Relaxed structures: P63/mmc SrAgP(10-14) on C2/m SrBi2O4(100)

1 cell of SrAgP(10-14) on 3 of SrBi2O4(100), with [1-210] along [010]; the film is strained by +4.6% and −1.3% in the plane and −1.0% along its normal. The learned potential PET-MAD placed the film on the substrate, for up to three pairs of terminations. DFT then relaxed up to 6 Å on each side of the interface, with the rest of the substrate held and the rest of the film rigid, and the same atoms of each slab alone.

The interface (26 Ag, 24 Bi, 48 O, 26 P and 38 Sr atoms), relaxed in r2SCAN+rVV10:
162
Lattice="4.3374 0 0 0 18.107 0 0 0 56" pbc="T T F"
Bi 2.169 3.102 7.182
Bi 2.169 9.137 7.182
Bi 2.169 15.173 7.182
O 0.003 3.734 7.48
O 2.171 5.21 7.526
O 0.003 9.77 7.48
O 2.171 11.246 7.526
O 0.003 15.806 7.48
O 2.171 17.282 7.526
Bi 4.337 5.894 7.608
Bi 4.337 11.93 7.608
Bi 4.337 17.965 7.608
O 2.171 2.382 9.077
O 2.171 8.418 9.077
O 2.171 14.454 9.077
O 0.001 5.843 9.621
O 0.001 11.879 9.621
O 0.001 17.914 9.621
Sr 0.001 3.428 10.241
Sr 0.001 9.464 10.241
Sr 0.001 15.499 10.241
Sr 2.17 0.557 10.762
Sr 2.17 6.593 10.762
Sr 2.17 12.628 10.762
O 2.169 4.189 11.391
O 2.169 10.224 11.391
O 2.169 16.26 11.391
O 0 1.597 11.93
O 0 7.633 11.93
O 0 13.669 11.93
Bi 2.169 4.112 13.405
Bi 2.169 10.148 13.405
Bi 2.169 16.184 13.405
O 2.169 0.244 13.558
O 0 4.797 13.552
O 2.169 6.28 13.558
O 0 10.832 13.552
O 2.169 12.316 13.558
O 0 16.868 13.552
Bi 0 0.891 13.845
Bi 0 6.927 13.845
Bi 0 12.962 13.845
Bi 0 3.786 16.733
Bi 0 9.822 16.733
Bi 0 15.857 16.733
O 2.169 4.433 17.02
O 0 5.916 17.026
O 2.169 10.468 17.02
O 0 11.952 17.026
O 2.169 16.504 17.02
O 0 17.987 17.026
Bi 2.169 0.565 17.172
Bi 2.169 6.6 17.172
Bi 2.169 12.636 17.172
O 0 3.08 18.647
O 0 9.115 18.647
O 0 15.151 18.647
O 2.169 0.486 19.184
O 2.169 6.584 19.177
O 2.169 12.549 19.188
Sr 2.169 4.147 19.785
Sr 2.169 16.165 19.787
Sr 2.169 10.153 19.873
Sr 0 1.228 20.336
Sr 0 7.309 20.31
Sr 0 13.28 20.359
O 0 4.98 20.798
O 0 16.852 20.847
O 0 10.878 21.025
O 2.169 2.359 21.581
O 2.169 8.235 21.62
O 2.169 14.321 21.557
Bi 0 4.553 22.785
Bi 0 16.774 22.836
O 2.169 17.379 22.812
O 2.169 5.341 22.923
O 0 0.793 22.968
Bi 0 10.793 23.068
O 2.168 11.516 23.077
O 0 12.997 23.203
Bi 2.169 1.382 23.415
Bi 2.169 13.585 23.441
Bi 2.168 7.42 23.485
O 4.337 6.672 23.574
Ag 2.168 3.967 25.117
P 0 3.326 25.993
Sr 0 6.417 26.235
Sr 4.337 15.688 26.244
Ag 4.337 0.83 26.51
P 0 9.737 26.794
Ag 2.168 8.554 27.153
P 2.168 17.579 27.162
Sr 2.168 11.667 27.802
Sr 2.168 2.872 28.018
P 2.168 6.28 28.521
Ag 2.168 15.239 28.46
P 4.337 14.039 28.898
Ag 0 5.024 29.064
Sr 0 8.412 29.656
Sr 4.337 17.585 29.657
Ag 4.337 11.788 30.224
P 4.337 2.783 30.357
Ag 2.168 1.628 30.869
P 2.168 10.643 30.897
Sr 2.169 4.986 31.479
Sr 2.169 14.038 31.48
Ag 2.168 8.335 32.086
P 2.168 17.435 32.073
P 4.337 7.144 32.692
Ag 4.337 16.236 32.665
Sr 0 1.487 33.274
Sr 0.001 10.54 33.276
Ag 4.337 4.837 33.882
P 4.337 13.937 33.869
P 2.168 3.645 34.488
Ag 2.168 12.738 34.461
Sr 2.169 7.041 35.072
Sr 2.169 16.095 35.07
Ag 2.168 1.338 35.677
P 2.168 10.438 35.664
P 4.337 0.147 36.284
Ag 4.337 9.239 36.257
Sr 0.001 3.542 36.868
Sr 0 12.597 36.866
P 4.337 6.939 37.46
Ag 4.337 15.947 37.473
Ag 2.168 5.74 38.052
P 2.168 14.755 38.08
Sr 2.169 0.044 38.663
Sr 2.169 9.098 38.662
P 2.168 3.441 39.256
Ag 2.168 12.448 39.269
Ag 4.337 2.242 39.848
P 4.337 11.257 39.876
Sr 0 5.599 40.457
Sr 0.001 14.652 40.459
Ag 4.337 8.949 41.065
P 4.337 18.049 41.052
Ag 2.168 16.85 41.644
P 2.168 7.758 41.671
Sr 2.169 2.101 42.253
Sr 2.169 11.153 42.255
P 2.168 14.551 42.847
Ag 2.168 5.451 42.86
P 4.336 4.308 43.397
Ag 0.001 13.398 43.491
Sr 4.335 7.568 44.056
Sr 4.336 16.772 44.054
Ag 4.336 2.045 44.597
P 0 11.129 44.744
P 2.166 0.85 45.204
Ag 2.167 9.929 45.226
Sr 2.165 4.149 45.808
Sr 2.168 13.525 45.944
P 2.165 7.55 46.485
Ag 2.169 16.645 46.559
P 0 15.508 46.842
Ag 4.33 6.186 47.257
Sr 4.335 9.402 47.377
Sr 4.333 0.723 47.452
P 4.336 3.758 47.964
Ag 2.168 3.504 48.859

The strained slab of P63/mmc SrAgP(10-14) alone (26 Ag, 26 P and 26 Sr atoms), relaxed in r2SCAN+rVV10:
78
Lattice="4.3374 0 0 0 18.107 0 0 0 38.4" pbc="T T F"
Ag 2.17 3.403 7.194
P 0.001 3.196 8.072
Sr 0.001 6.204 8.583
Sr 0.001 15.682 8.663
Ag 4.335 0.788 8.801
P 0.002 9.546 9.22
Ag 2.17 8.385 9.536
P 2.169 17.491 9.549
Sr 2.171 11.503 10.145
Sr 2.169 2.811 10.254
P 2.17 6.109 10.845
Ag 2.17 15.145 10.841
P 0.002 13.92 11.225
Ag 0.002 4.909 11.437
Sr 0.002 8.286 12.018
Sr 0.002 17.504 12.007
Ag 0.002 11.669 12.557
P 0.002 2.651 12.653
Ag 2.17 1.505 13.203
P 2.17 10.519 13.231
Sr 2.172 4.862 13.813
Sr 2.172 13.915 13.814
Ag 2.171 8.212 14.42
P 2.171 17.312 14.407
P 0.002 7.021 15.026
Ag 0.002 16.113 14.999
Sr 0.003 1.363 15.608
Sr 0.003 10.416 15.61
Ag 0.002 4.713 16.215
P 0.002 13.813 16.203
P 2.17 3.522 16.822
Ag 2.17 12.614 16.795
Sr 2.172 6.917 17.406
Sr 2.172 15.972 17.404
Ag 2.171 1.215 18.011
P 2.171 10.315 17.998
P 0.002 0.023 18.618
Ag 0.002 9.116 18.59
Sr 0.003 3.419 19.201
Sr 0.003 12.473 19.2
P 0.002 6.816 19.794
Ag 0.002 15.823 19.807
Ag 2.17 5.617 20.386
P 2.17 14.632 20.414
Sr 2.172 8.975 20.996
Sr 2.172 18.027 20.997
P 2.171 3.317 21.59
Ag 2.171 12.325 21.603
Ag 0.002 2.119 22.182
P 0.002 11.133 22.209
Sr 0.003 5.476 22.791
Sr 0.003 14.528 22.793
Ag 0.002 8.826 23.399
P 0.002 17.926 23.386
P 2.17 7.635 24.005
Ag 2.17 16.727 23.978
Sr 2.172 1.977 24.587
Sr 2.172 11.03 24.589
Ag 2.171 5.327 25.194
P 2.171 14.427 25.181
P 0.001 4.184 25.731
Ag 0.003 13.274 25.825
Sr 0 7.445 26.39
Sr 0.001 16.649 26.388
Ag 0.001 1.921 26.931
P 0.002 11.006 27.078
P 2.168 0.727 27.538
Ag 2.169 9.805 27.56
Sr 2.167 4.025 28.142
Sr 2.171 13.402 28.279
P 2.168 7.427 28.819
Ag 2.171 16.522 28.893
P 0.002 15.385 29.176
Ag 4.333 6.063 29.591
Sr 4.337 9.279 29.711
Sr 4.336 0.599 29.786
P 0.001 3.635 30.298
Ag 2.17 3.381 31.193
